Relaxed structures: Cu9In4 with Ga on 3 of 16 In sites

The cell and atoms relaxed within their starting symmetry. The learned potential PET-MAD chose the sites of any additives.

The crystal (Cu36Ga3In13), relaxed in r2SCAN:
{"group": "Cm", "cell": {"a": 12.787, "b": 12.718, "c": 9.019, "beta": 90.88}, "sites": [["Cu", "2a", 0.0085, 0.5, 0.1539], ["Cu", "2a", 0.0967, 0.5, 0.4091], ["Cu", "2a", 0.1587, 0, 0.1656], ["Cu", "2a", 0.1673, 0.5, 0.9817], ["Cu", "2a", 0.1701, 0.5, 0.6743], ["Cu", "2a", 0.2845, 0, 0.9326], ["Cu", "2a", 0.3306, 0.5, 0.1678], ["Cu", "2a", 0.34, 0, 0.662], ["Cu", "2a", 0.4023, 0, 0.3988], ["Cu", "2a", 0.4936, 0, 0.8585], ["Cu", "2a", 0.4971, 0.5, 0.3562], ["Cu", "2a", 0.4987, 0.5, 0.6497], ["Cu", "4b", 0.0012, 0.3985, 0.6002], ["Cu", "4b", 0.0037, 0.3297, 0.3252], ["Cu", "4b", 0.0318, 0.3299, 0.0258], ["Cu", "4b", 0.1643, 0.189, 0.2978], ["Cu", "4b", 0.1721, 0.1704, 0.9976], ["Cu", "4b", 0.1767, 0.1107, 0.7089], ["Cu", "4b", 0.1783, 0.3258, 0.4945], ["Cu", "4b", 0.299, 0.3265, 0.0199], ["Cu", "4b", 0.3188, 0.1742, 0.509], ["Cu", "4b", 0.3357, 0.3495, 0.6593], ["Cu", "4b", 0.3402, 0.314, 0.323], ["Cu", "4b", 0.4977, 0.3344, 0.8352], ["Ga", "2a", 0.0921, 0, 0.9013], ["Ga", "4b", 0.171, 0.3796, 0.2116], ["In", "2a", 0.1922, 0, 0.4542], ["In", "2a", 0.3084, 0.5, 0.462], ["In", "2a", 0.3559, 0.5, 0.8655], ["In", "4b", 0.0164, 0.1878, 0.5277], ["In", "4b", 0.1482, 0.3175, 0.7918], ["In", "4b", 0.3383, 0.1279, 0.1674], ["In", "4b", 0.3666, 0.1755, 0.8198], ["In", "4b", 0.4919, 0.3589, 0.1386]]}
